Relaxed surfaces of Ti2Si3Se (Cmcm)

Miller indices refer to the conventional cell with roughly a = 3.5 Å, b = 29.6 Å, c = 3.5 Å. A slab's termination, or an adsorbate's site, needn't be the most stable one. Unless it was free, the lattice is the bulk crystal's, which may come from another functional.

A (010) slab (2 Se, 6 Si and 4 Ti atoms), relaxed in r2SCAN+rVV10:
12
Lattice="3.5066 0 0 0 3.5265 0 0 0 27.3658" pbc="T T F"
Se 0 2.645 7.254
Ti 1.753 0.882 8.307
Si 0 0.882 10.299
Si 1.753 2.645 10.293
Ti 0 2.645 12.299
Si 1.753 0.882 12.883
Si 1.753 2.645 14.483
Ti 0 0.882 15.067
Si 1.753 0.882 17.073
Si 0 2.645 17.066
Ti 1.753 2.645 19.059
Se 0 0.882 20.112

A (151) slab (10 Se, 30 Si and 20 Ti atoms), relaxed in r2SCAN+rVV10:
60
Lattice="4.9731 0 0 -1.2082 15.9371 0 0 0 25.3824" pbc="T T F"
Se 1.802 2.584 7.53
Ti 4.291 1.795 7.711
Si 0.614 12.553 7.684
Si -0.648 15.386 7.705
Si 1.836 15.394 7.711
Si -0.69 10.628 8.136
Ti 3.083 13.067 8.158
Ti 1.795 10.111 8.256
Se 4.29 4.544 8.357
Si 0.558 7.759 8.42
Si 3.063 7.762 8.392
Ti 1.806 5.307 8.932
Ti 1.794 0.843 9.711
Si -0.662 14.45 10.003
Si 1.826 14.445 10.001
Se 4.28 1.729 10.134
Si 3.082 11.486 10.111
Ti 0.567 12.109 10.352
Ti -0.682 9.12 10.452
Si 0.561 6.77 10.723
Si 3.045 6.782 10.718
Si 1.804 9.575 10.668
Se 1.798 3.533 10.755
Ti 4.284 4.411 11.107
Ti 3.066 15.801 11.988
Se 1.79 0.748 12.306
Si -0.659 13.464 12.317
Si 1.819 13.473 12.328
Si 0.57 10.608 12.43
Ti 1.805 8.108 12.718
Ti 3.056 11.157 12.664
Si 4.291 8.657 12.953
Se 4.279 2.581 13.077
Si 0.547 5.802 13.066
Si 3.041 5.793 13.055
Ti 1.794 3.465 13.394
Ti 0.576 14.855 14.276
Se 3.063 15.733 14.627
Si 3.056 9.691 14.715
Si -0.673 12.496 14.659
Si 1.816 12.484 14.664
Ti 0.569 10.145 14.931
Ti 4.294 7.157 15.03
Se 1.789 1.6 15.249
Si 1.779 7.78 15.272
Si 0.549 4.816 15.38
Si 3.035 4.82 15.382
Ti 4.275 2.486 15.671
Ti 3.055 13.958 16.45
Si -0.671 11.507 16.962
Si 1.798 11.504 16.991
Se 0.571 14.722 17.025
Ti 3.066 9.155 17.126
Ti 1.777 6.199 17.224
Si 0.578 8.638 17.246
Ti 1.778 1.533 17.671
Si 0.536 3.88 17.678
Si 3.024 3.872 17.671
Si 4.246 6.712 17.699
Se 4.267 0.745 17.852

A (111) slab (10 Se, 30 Si and 20 Ti atoms), relaxed in r2SCAN+rVV10:
60
Lattice="4.9731 0 0 -1.2363 14.7273 0 0 0 26.421" pbc="T T F"
Si 0.594 11.16 7.444
Si 3.069 11.092 7.455
Si 4.319 0.464 7.602
Ti 1.832 1.034 7.87
Se 1.833 5.965 7.995
Se -0.656 8.054 8.215
Ti 4.324 5.239 8.411
Si 1.779 13.38 8.433
Ti 1.828 8.972 8.525
Ti -0.706 13.002 8.813
Si 0.585 3.011 9.033
Si 3.079 3.013 9.047
Si 0.584 10.86 9.862
Si 3.065 10.868 9.867
Si 1.883 0.196 10.159
Ti 4.332 0.884 10.243
Ti 1.825 4.923 10.578
Se 4.312 5.891 10.737
Se 1.825 7.804 10.807
Ti -0.658 8.746 10.886
Ti 1.827 12.755 11.213
Si -0.668 13.359 11.31
Si 0.58 2.798 11.566
Si 3.073 2.79 11.561
Si 0.579 10.671 12.348
Si 3.066 10.665 12.347
Si 4.301 0.126 12.669
Ti 1.815 0.693 12.697
Ti 4.304 4.689 13.057
Se 1.82 5.625 13.117
Se 4.306 7.633 13.304
Ti 1.822 8.569 13.364
Ti -0.663 12.565 13.724
Si 1.824 13.132 13.752
Si 0.573 2.587 14.072
Si 3.059 2.593 14.074
Si 0.572 10.46 14.855
Si 3.052 10.467 14.86
Si 0.584 14.626 15.111
Ti 4.298 0.503 15.208
Ti 1.81 4.512 15.535
Se 4.3 5.454 15.614
Se 1.813 7.367 15.684
Ti -0.673 8.335 15.843
Ti 1.793 12.374 16.178
Si -0.731 13.062 16.262
Si 0.568 2.398 16.559
Si 3.06 2.39 16.554
Si 0.567 10.247 17.388
Si 3.046 10.245 17.374
Ti 1.858 0.256 17.608
Ti 4.297 4.286 17.896
Ti 1.801 8.018 18.01
Si 3.11 14.605 17.988
Se 1.808 5.204 18.206
Se 4.293 7.293 18.426
Ti -0.68 12.224 18.551
Si 1.807 12.794 18.819
Si 0.558 2.098 18.977
Si 3.056 2.166 18.966

A (171) slab (10 Se, 30 Si and 20 Ti atoms), relaxed in r2SCAN+rVV10:
60
Lattice="4.9731 0 0 1.2924 17.0613 0 0 0 24.3688" pbc="T T F"
Se 1.796 1.966 7.298
Si 3.078 9.869 7.641
Si 0.57 5.086 7.678
Si 3.024 5.078 7.723
Si 1.782 7.884 7.816
Ti 4.279 2.658 7.925
Ti 4.266 7.413 7.867
Si 1.827 12.592 8.028
Si 4.303 12.6 8.033
Ti 5.549 10.269 8.183
Se 3.069 15.611 8.193
Ti 5.555 14.874 8.291
Se 4.27 0.502 9.315
Ti 1.785 1.348 9.85
Si 0.542 3.774 9.872
Si 3.038 3.761 9.878
Ti 1.789 6.103 9.913
Si 5.553 8.47 9.903
Si 4.276 6.495 10.163
Ti 3.038 9.05 10.224
Si 1.807 11.402 10.205
Si 4.296 11.397 10.204
Ti 3.057 13.733 10.224
Se 5.547 14.551 10.696
Se 3.069 16.3 11.508
Ti 4.265 0.073 12.003
Si 0.54 2.429 11.999
Si 3.02 2.437 12.014
Ti 4.273 4.775 12.006
Si 3.049 7.276 12.058
Si 1.784 5.284 12.311
Ti 5.533 7.785 12.362
Si 1.813 10.123 12.355
Si 4.293 10.131 12.37
Ti 5.54 12.487 12.366
Se 3.056 13.322 12.86
Se 5.552 15.07 13.672
Ti 1.794 3.511 14.145
Ti 3.068 15.889 14.145
Si 0.536 1.163 14.164
Si 3.025 1.159 14.164
Si 0.557 6.066 14.206
Si 4.253 4.09 14.466
Ti 3.044 6.457 14.456
Si 1.794 8.799 14.491
Si 4.291 8.786 14.497
Ti 3.048 11.213 14.519
Se 5.535 12.058 15.054
Ti 5.544 14.748 16.078
Ti 4.257 2.291 16.186
Se 3.056 14.011 16.176
Si 1.822 17.022 16.336
Si 4.298 17.029 16.341
Ti 5.527 9.903 16.444
Ti 0.566 5.148 16.502
Si 3.051 4.676 16.553
Si 1.809 7.482 16.646
Si 1.754 2.692 16.728
Si 4.262 7.474 16.69
Se 3.036 10.594 17.07

A (061) slab (8 Se, 24 Si and 16 Ti atoms), relaxed in r2SCAN+rVV10:
48
Lattice="3.5066 0 0 1.7533 18.0906 0 0 0 25.8106" pbc="T T F"
Si 3.507 7.402 7.305
Si 3.507 10.985 7.416
Ti 3.507 4.891 7.932
Se 1.753 17.307 8.023
Se 1.753 3.046 8.342
Ti 1.753 9.245 8.449
Si 1.753 15.042 8.456
Ti 1.753 12.463 8.728
Si 1.753 6.615 8.778
Si 3.507 10.915 9.733
Ti 3.507 16.65 9.817
Si 3.507 14.144 9.859
Si 3.507 8.605 10.215
Si 3.507 5.578 10.319
Ti 3.507 2.943 10.464
Se 1.753 1.07 11.114
Si 1.753 13.116 11.319
Ti 1.753 7.184 11.433
Ti 1.753 10.464 11.537
Si 1.753 4.52 11.685
Se 1.753 16.516 11.689
Si 3.507 8.93 12.595
Ti 3.507 14.734 12.576
Si 3.507 12.095 12.724
Si 3.507 3.464 13.087
Ti 3.507 0.824 13.234
Si 3.507 6.629 13.215
Si 1.753 11.038 14.125
Se 3.507 17.133 14.121
Ti 1.753 5.094 14.273
Ti 1.753 8.374 14.377
Si 1.753 2.443 14.492
Se 1.753 14.488 14.697
Ti 3.507 12.616 15.346
Si 3.507 9.98 15.492
Si 3.507 6.954 15.596
Si 3.507 1.415 15.952
Ti 1.753 16.999 15.993
Si 3.507 4.643 16.077
Si 1.753 8.943 17.032
Ti 1.753 3.095 17.083
Si 1.753 0.516 17.354
Ti 1.753 6.314 17.362
Se 1.753 12.513 17.469
Se 3.507 16.342 17.787
Ti 3.507 10.667 17.878
Si 3.507 4.574 18.394
Si 3.507 8.156 18.506

A (151) slab (10 Se, 30 Si and 20 Ti atoms), relaxed in r2SCAN+rVV10:
60
Lattice="4.9731 0 0 -1.2082 15.9371 0 0 0 26.0815" pbc="T T F"
Ti -0.673 9.115 7.495
Si 1.825 9.649 7.494
Se 1.786 3.734 7.65
Si 0.568 6.853 7.659
Si 3.016 6.853 7.655
Ti 4.274 4.483 8.195
Se 1.765 0.495 8.978
Si 0.541 10.789 9.125
Si -0.676 13.413 9.222
Si 1.785 13.422 9.201
Ti 3.04 15.693 9.166
Ti 3.023 11.109 9.588
Ti 1.804 8.173 9.714
Se 4.263 2.543 9.85
Si -0.654 8.713 9.909
Si 0.541 5.867 9.973
Si 3.039 5.86 9.967
Ti 1.782 3.458 10.269
Ti 0.561 14.822 11.235
Si -0.688 12.522 11.525
Si 1.808 12.513 11.514
Si 3.036 9.643 11.649
Se 3.045 15.697 11.596
Ti 0.553 10.204 11.85
Ti 4.267 7.155 11.946
Se 1.771 1.595 12.184
Si 1.79 7.679 12.171
Si 0.54 4.819 12.253
Si 3.017 4.825 12.253
Ti 4.259 2.489 12.568
Ti 3.046 13.867 13.513
Si -0.685 11.531 13.829
Si 1.792 11.537 13.829
Si 0.542 8.677 13.911
Se 0.561 14.761 13.897
Ti 3.038 9.201 14.136
Ti 1.779 6.152 14.232
Si 4.269 6.713 14.433
Se 4.26 0.659 14.486
Si 0.524 3.843 14.568
Si 3.02 3.834 14.557
Ti 1.772 1.534 14.846
Ti 0.55 12.898 15.813
Si -0.707 10.496 16.115
Si 1.791 10.489 16.109
Si 2.987 7.643 16.173
Se 3.042 13.813 16.232
Ti 0.528 8.183 16.368
Ti 4.283 5.247 16.493
Ti 4.265 0.663 16.915
Si 0.547 2.934 16.88
Si 3.009 2.943 16.86
Si 1.791 5.567 16.957
Se 0.568 15.861 17.103
Ti 3.031 11.873 17.886
Si -0.684 9.503 18.427
Si 1.764 9.503 18.423
Se 0.546 12.622 18.431
Si 0.507 6.707 18.588
Ti 3.006 7.241 18.587

A (131) slab (10 Se, 30 Si and 20 Ti atoms), relaxed in r2SCAN+rVV10:
60
Lattice="4.9731 0 0 1.2644 15.1413 0 0 0 26.2256" pbc="T T F"
Si 4.328 12.025 7.396
Ti 1.83 11.468 7.491
Se 1.789 4.044 7.873
Si 3.066 9.242 8.007
Si 5.527 9.243 7.995
Ti 4.274 3.268 8.164
Se 4.282 6.083 8.41
Si 0.556 0.961 8.509
Si 3.022 0.974 8.49
Si 3.039 13.419 8.813
Ti 1.801 6.907 8.873
Ti 5.52 13.846 9.223
Ti 4.303 10.915 9.816
Si 1.847 11.504 9.934
Ti 1.793 2.634 10.283
Si 5.537 8.644 10.416
Si 3.046 8.651 10.422
Se 4.279 3.577 10.568
Si 0.544 0.386 10.911
Si 3.041 0.376 10.901
Se 1.796 5.444 10.936
Ti 4.286 6.369 11.154
Si 5.532 12.691 11.499
Ti 3.054 13.28 11.606
Ti 1.796 10.275 12.183
Si 4.29 10.832 12.33
Ti 4.278 2.006 12.669
Se 1.791 2.931 12.863
Si 3.043 8.03 12.873
Si 5.521 8.035 12.872
Se 4.278 4.861 13.362
Si 1.813 14.897 13.354
Si 4.29 14.903 13.353
Ti 1.791 5.785 13.556
Si 3.043 12.1 13.896
Ti 5.537 12.657 14.043
Ti 4.279 9.652 14.62
Si 1.801 10.242 14.727
Ti 1.783 1.422 15.072
Se 4.273 2.347 15.289
Si 3.028 7.415 15.325
Si 5.524 7.405 15.315
Se 1.79 4.214 15.658
Si 1.796 14.289 15.809
Si 4.288 14.282 15.803
Ti 4.275 5.157 15.943
Si 5.486 11.428 16.292
Ti 3.03 12.018 16.41
Ti 1.813 9.086 17.003
Ti 4.268 0.884 17.353
Si 4.294 9.514 17.412
Si 3.047 6.817 17.735
Si 5.513 6.83 17.717
Se 1.787 1.708 17.815
Ti 1.795 4.523 18.062
Si 1.807 13.689 18.23
Si 4.267 13.691 18.219
Se 4.28 3.747 18.352
Ti 5.503 11.464 18.734
Si 3.005 10.908 18.83

A (170) slab (8 Se, 24 Si and 16 Ti atoms), relaxed in r2SCAN+rVV10:
48
Lattice="3.5265 0 0 0 19.1305 0 0 0 24.415" pbc="T T F"
Si 0.882 18.551 7.295
Se 0.882 7.602 7.397
Si 0.882 15.124 7.448
Si 0.882 9.903 7.614
Ti 0.882 1.98 7.729
Ti 0.882 12.449 7.868
Se 2.645 3.833 7.971
Ti 2.645 16.837 8.544
Si 2.645 14.097 8.573
Si 2.645 0.327 8.694
Si 2.645 10.879 9.012
Ti 2.645 8.376 9.13
Ti 0.882 4.066 10.087
Si 0.882 1.426 10.153
Si 0.882 17.535 10.253
Si 0.882 12.008 10.399
Ti 0.882 14.676 10.366
Se 2.645 5.978 10.585
Se 0.882 8.658 10.972
Si 2.645 16.295 11.265
Si 2.645 2.585 11.418
Ti 2.645 19.055 11.39
Si 2.645 13.152 11.689
Ti 2.645 10.497 11.752
Si 0.882 3.712 12.726
Ti 0.882 6.367 12.663
Si 0.882 14.279 12.997
Ti 0.882 16.94 13.025
Si 0.882 0.569 13.15
Se 2.645 8.206 13.443
Se 0.882 10.886 13.83
Ti 2.645 2.188 14.049
Si 2.645 4.856 14.016
Si 2.645 18.459 14.162
Ti 2.645 12.798 14.328
Si 2.645 15.438 14.262
Ti 0.882 8.488 15.285
Si 0.882 5.985 15.403
Si 0.882 16.537 15.721
Si 0.882 2.767 15.842
Ti 0.882 0.027 15.871
Se 0.882 13.031 16.444
Ti 2.645 4.415 16.547
Ti 2.645 14.884 16.686
Si 2.645 6.961 16.801
Si 2.645 1.74 16.967
Se 2.645 9.262 17.018
Si 2.645 17.443 17.12

A (101) slab (18 Se, 54 Si and 36 Ti atoms), relaxed in r2SCAN+rVV10:
108
Lattice="4.9731 0 0 0 29.3494 0 0 0 27.1327" pbc="T T F"
Si 4.337 11.325 7.52
Si 1.833 11.457 7.512
Se 0.621 6.253 8.417
Si 0.621 13.744 8.423
Si 3.112 0.71 8.464
Se 3.1 8.411 8.478
Ti 0.628 1.314 8.692
Ti 0.619 9.326 8.724
Si 0.637 26.031 8.695
Si 3.135 25.966 8.712
Ti 3.144 13.266 8.76
Ti 3.105 5.563 8.885
Si 4.421 28.334 9.456
Si 1.906 15.431 9.605
Si 1.876 3.39 9.682
Si 4.355 3.396 9.691
Se 4.382 20.908 9.652
Se 1.891 23.012 9.696
Si 1.878 11.292 9.936
Si 4.38 11.299 9.941
Ti 4.41 15.91 9.901
Ti 4.378 23.949 9.941
Ti 1.934 27.98 9.867
Ti 1.894 20.224 10.117
Si 0.652 18.043 10.925
Si 3.14 18.043 10.9
Si 0.58 0.657 11.04
Ti 3.101 1.357 11.055
Ti 0.638 5.426 11.067
Se 3.124 6.408 11.147
Se 0.636 8.321 11.084
Ti 3.125 9.259 11.103
Ti 0.656 13.303 11.121
Si 0.644 25.945 11.136
Si 3.135 25.953 11.141
Si 3.116 13.955 11.151
Si 1.885 3.383 12.216
Si 4.368 3.373 12.212
Ti 1.916 16.047 12.311
Ti 4.388 20.084 12.299
Se 4.379 22.982 12.319
Ti 1.889 23.928 12.295
Ti 4.367 27.939 12.291
Si 1.89 28.54 12.33
Si 1.89 11.306 12.411
Si 4.376 11.291 12.41
Si 4.406 15.495 12.369
Se 1.897 21.053 12.383
Si 3.131 0.815 13.529
Ti 0.64 1.375 13.513
Se 0.653 6.331 13.542
Si 0.664 18.068 13.481
Si 3.146 18.063 13.478
Ti 3.146 5.392 13.552
Se 3.14 8.343 13.59
Ti 0.647 9.282 13.58
Ti 3.153 13.3 13.62
Si 0.662 13.86 13.604
Si 0.647 25.961 13.655
Si 3.129 25.956 13.652
Si 1.903 3.369 14.722
Si 4.39 3.384 14.722
Se 1.896 22.971 14.75
Si 1.903 15.484 14.802
Ti 4.399 16.086 14.842
Ti 1.904 20.096 14.838
Se 4.388 21.042 14.814
Ti 4.378 23.94 14.833
Ti 1.877 27.977 14.821
Si 4.36 28.529 14.764
Si 1.909 11.292 14.917
Si 4.398 11.301 14.921
Si 0.677 0.719 15.981
Ti 3.137 1.372 16.012
Ti 0.668 5.415 16.03
Se 3.157 6.354 16.049
Se 0.669 8.266 15.986
Si 0.658 18.071 15.992
Si 3.149 18.079 15.996
Ti 3.155 9.249 16.066
Ti 0.692 13.317 16.078
Si 3.213 14.018 16.093
Si 0.653 25.981 16.232
Si 3.141 25.981 16.208
Ti 1.899 23.8 17.016
Si 1.915 3.383 17.196
Si 4.386 3.376 17.192
Ti 4.388 20.075 17.192
Ti 4.357 28.114 17.231
Ti 1.859 16.044 17.266
Si 4.411 11.279 17.441
Se 1.903 21.012 17.437
Si 1.917 11.285 17.451
Se 4.384 23.116 17.481
Si 1.887 28.593 17.528
Si 4.345 15.69 17.677
Ti 0.689 9.112 18.248
Ti 0.649 1.408 18.373
Ti 3.174 5.349 18.408
Ti 3.166 13.36 18.44
Si 3.156 17.993 18.438
Si 0.658 18.058 18.42
Si 3.172 0.931 18.71
Se 0.693 6.264 18.655
Se 3.172 8.421 18.716
Si 0.681 13.965 18.668
Si 1.96 3.218 19.62
Si 4.429 3.35 19.612

A (101) slab (18 Se, 54 Si and 36 Ti atoms), relaxed in r2SCAN+rVV10:
108
Lattice="4.9731 0 0 0 29.3494 0 0 0 24.6461" pbc="T T F"
Si 4.364 15.388 7.249
Se 1.873 20.925 7.21
Se 4.36 23.099 7.21
Si 1.877 28.636 7.249
Si 4.366 3.319 7.412
Si 1.888 3.393 7.429
Si 4.375 11.282 7.429
Si 1.88 11.355 7.412
Ti 1.876 15.985 7.481
Ti 4.363 28.04 7.481
Ti 4.355 20.214 7.677
Ti 1.869 23.81 7.677
Si 3.183 1.019 8.229
Si 0.697 13.656 8.229
Se 0.643 6.352 8.443
Se 3.13 8.323 8.443
Si 0.626 18.047 8.5
Si 3.123 18.046 8.494
Si 0.637 25.978 8.494
Si 3.112 25.977 8.5
Ti 0.695 1.374 8.63
Ti 3.182 13.301 8.63
Ti 3.132 5.423 8.69
Ti 0.646 9.252 8.69
Si 1.895 3.417 9.849
Si 4.38 3.427 9.843
Si 1.894 11.248 9.843
Si 4.381 11.258 9.849
Si 1.827 15.331 9.831
Ti 4.349 16.013 9.843
Ti 1.863 28.011 9.843
Si 4.314 28.694 9.831
Ti 1.88 20.054 9.87
Se 4.368 21.051 9.928
Se 1.882 22.973 9.928
Ti 4.367 23.971 9.87
Ti 0.645 5.46 11.04
Ti 3.131 9.215 11.04
Si 0.638 18.01 11.045
Si 3.125 18.016 11.049
Si 0.639 26.008 11.049
Si 3.125 26.014 11.045
Si 0.661 0.817 11.101
Ti 3.136 1.43 11.056
Se 3.131 6.382 11.076
Se 0.645 8.293 11.076
Ti 0.65 13.244 11.056
Si 3.147 13.858 11.101
Si 1.89 3.429 12.323
Si 4.376 3.42 12.323
Si 4.376 11.246 12.323
Si 1.89 11.255 12.323
Si 4.376 15.489 12.323
Ti 1.89 16.015 12.323
Ti 4.376 20.012 12.323
Se 1.89 20.963 12.323
Se 4.376 23.062 12.323
Ti 1.89 24.012 12.323
Ti 4.376 28.009 12.323
Si 1.89 28.535 12.323
Si 3.118 0.817 13.546
Si 0.632 13.858 13.546
Ti 0.643 1.43 13.59
Ti 3.134 5.46 13.606
Se 0.648 6.382 13.57
Se 3.134 8.293 13.57
Ti 0.648 9.215 13.606
Ti 3.129 13.244 13.59
Si 0.654 18.016 13.597
Si 3.141 18.01 13.601
Si 0.654 26.014 13.601
Si 3.14 26.008 13.597
Se 4.384 21.051 14.719
Se 1.897 22.973 14.719
Si 1.884 3.417 14.797
Si 4.372 3.427 14.803
Si 1.885 11.248 14.803
Si 4.371 11.258 14.797
Si 1.952 15.331 14.815
Ti 4.403 16.013 14.804
Ti 1.899 20.054 14.776
Ti 4.385 23.971 14.776
Ti 1.917 28.011 14.804
Si 4.438 28.694 14.815
Ti 3.084 1.374 16.016
Ti 0.647 5.423 15.956
Ti 3.133 9.252 15.956
Ti 0.597 13.301 16.016
Si 3.153 18.047 16.147
Si 0.667 25.977 16.147
Se 3.136 6.352 16.203
Se 0.649 8.323 16.203
Si 0.656 18.046 16.152
Si 3.142 25.978 16.152
Si 0.596 1.019 16.417
Si 3.082 13.656 16.417
Ti 4.397 20.214 16.969
Ti 1.911 23.81 16.969
Si 4.386 3.319 17.234
Si 1.891 3.393 17.218
Si 4.377 11.282 17.218
Si 1.899 11.355 17.234
Ti 1.903 15.985 17.165
Ti 4.389 28.04 17.165
Si 4.388 15.388 17.397
Se 1.906 20.925 17.436
Se 4.392 23.099 17.436
Si 1.902 28.636 17.397

A (241) slab (14 Se, 42 Si and 28 Ti atoms), relaxed in r2SCAN+rVV10:
84
Lattice="7.8765 0 0 2.3772 15.0069 0 0 0 25.0992" pbc="T T F"
Se 7.153 6.133 7.261
Si 2.541 14.071 7.345
Si 5.563 2.803 7.461
Si 8.643 11.039 7.705
Ti 3.906 0.981 7.935
Si 6.356 0.375 8.232
Si 7.836 2.947 8.246
Ti 1.397 5.208 8.236
Ti 7.262 8.808 8.206
Ti 4.632 13.072 8.161
Si 3.127 10.938 8.349
Se 1.694 7.949 8.485
Si 7.152 13.496 8.632
Se 3.886 5.738 8.699
Si 2.314 2.757 8.924
Si 5.509 10.712 8.989
Ti 0.797 0.605 9.411
Ti 6.26 4.727 9.433
Ti 3.892 8.602 9.646
Ti 9.447 12.743 9.588
Si 4.693 2.608 9.748
Si 7.87 10.61 9.947
Si 5.526 14.769 9.969
Se 6.249 7.525 10.083
Si 7.062 2.415 10.528
Se 8.604 5.508 10.534
Si 3.912 13.127 10.517
Si 2.362 10.451 10.696
Ti 5.487 0.277 10.852
Ti 3.131 4.414 10.967
Ti 8.646 8.312 11.074
Ti 6.301 12.418 11.07
Si 1.548 2.262 11.306
Si 4.724 10.307 11.44
Se 3.124 7.227 11.637
Si 2.33 14.545 11.574
Se 5.489 5.124 11.904
Si 8.638 12.823 12.01
Si 3.908 2.079 12.078
Si 7.065 10.135 12.257
Ti 4.718 14.98 12.413
Ti 7.832 4.033 12.54
Ti 5.509 8.017 12.559
Ti 3.124 12.077 12.686
Si 6.276 1.915 12.842
Si 9.432 9.971 13.021
Si 7.08 14.235 13.089
Se 7.851 6.927 13.195
Se 2.339 4.824 13.462
Si 5.511 12.513 13.525
Si 0.74 1.743 13.66
Si 3.916 9.789 13.794
Ti 4.694 3.739 14.026
Ti 9.416 14.639 14.029
Ti 2.333 7.637 14.132
Ti 7.853 11.774 14.247
Si 3.102 1.6 14.403
Se 4.737 6.542 14.566
Si 6.278 9.635 14.571
Si 3.929 13.931 14.582
Se 7.092 4.526 15.016
Si 2.315 12.288 15.13
Si 5.47 1.44 15.153
Si 8.647 9.443 15.351
Ti 1.572 3.449 15.453
Ti 6.271 14.314 15.511
Ti 7.08 7.324 15.666
Ti 4.667 11.445 15.688
Si 7.832 1.338 16.11
Si 3.15 9.293 16.176
Se 1.578 6.313 16.401
Si 8.566 13.561 16.467
Se 3.77 4.102 16.614
Si 2.337 1.113 16.75
Ti 6.078 3.243 16.893
Ti 4.067 6.842 16.864
Si 5.504 9.104 16.853
Si 6.984 11.676 16.867
Ti 3.209 13.985 16.939
Ti 9.434 11.069 17.165
Si 4.697 1.012 17.394
Si 7.778 9.248 17.639
Se 6.188 5.917 17.838
Si 5.3 12.987 17.754
